Crystal record: SbGaS2Se (Cmc21)

This crystal was modelled from InGaS2Se (Cmc21; itself a constructed crystal) by replacing In by Sb.

Method
We optimised the atoms and lattice with plane-wave r2SCAN+D3(BJ) in VASP, keeping the symmetry. We then ran the hybrid HSE06+D3(BJ) (VASP) on the result. For comparison we relaxed it with rev-vdW-DF2 (VASP).

Computing times, on virtual CPUs of a shared Intel Xeon server
Method | k-points | One run
r2SCAN+D3(BJ) (VASP) | 6×4×6 | not given
rev-vdW-DF2 (VASP) | 6×4×6 | not given
r2SCAN (GPAW) | 6×4×6 | 30 min on 2 CPUs
TASK (VASP) | 6×4×6 | not given
B1WC (VASP) | 3×2×3 | not given
HSE06+D3(BJ) (VASP) | 3×2×3 | not given
One run is the wall time to compute the 10-atom cell from scratch, at fixed geometry with those k-points, plus any analysis of its bands, orbitals and charges, which differs between methods.

A machine-learned potential finds that this structure, once disturbed, distorts and gains at least 25 meV per atom. Spin-orbit coupling is left out of the properties listed below, though the crystal holds Sb. The formation energy's elemental references include the S8 molecule. Optical values are for the mean permittivity over polarisations, from direct transitions, broadened by 0.1 eV or more, and lack excitons, local fields and phonons. They have a k-mesh of their own (8×6×8), which can leave them a few per cent off. For HSE06+D3(BJ) they come from the transitions of r2SCAN+D3(BJ), all moved by the difference between the direct gaps, which can jump by a few tenths of an eV where that gap changes its k-point or its bands. The onset of absorption is not the band gap. In tests on known crystals, it was typically 23% too low in PBEsol and 8% too low in r2SCAN, but 9% too high with the hybrid HSE06. In tests on transparent crystals, the index at 589 nm was typically 11% too high in PBEsol and 6% too high in r2SCAN, and 3 or 4% off with the hybrid HSE06.

Properties
Property | r2SCAN+D3(BJ) | HSE06+D3(BJ) | rev-vdW-DF2
Band gap (eV) | 1.67 | 2.15 | 1.31
Formation energy (eV/atom) | −0.540 | n/a | −0.496
Volume per atom (Å³) | 25.19 | n/a | 25.31
Onset of strong absorption (10 per μm), in eV | 2.32 | 2.79 | 1.96
Reflectance at 589 nm (%) | 32.4 | 27.2 | 37.9
Refractive index at 589 nm | 3.63 | 3.18 | 4.10

In r2SCAN+D3(BJ) the gap is indirect.

Stability
At 0 K, the machine-learned potential MACE-MPA-0+D3(BJ) finds it unstable against strain.

Structure
data_SbGaS2Se
_symmetry_space_group_name_H-M 'Cmc21'
_symmetry_Int_Tables_number 36
_cell_length_a 3.893
_cell_length_b 21.236
_cell_length_c 6.094
_cell_angle_alpha 90
_cell_angle_beta 90
_cell_angle_gamma 90
loop_
_atom_site_label
_atom_site_fract_x
_atom_site_fract_y
_atom_site_fract_z
S1 0 0.7052 0.2837
S2 0 0.4101 0.3056
Ga1 0 0.6098 0.4478
Se1 0 0.0594 0.2715
Sb1 0 0.1595 0.0015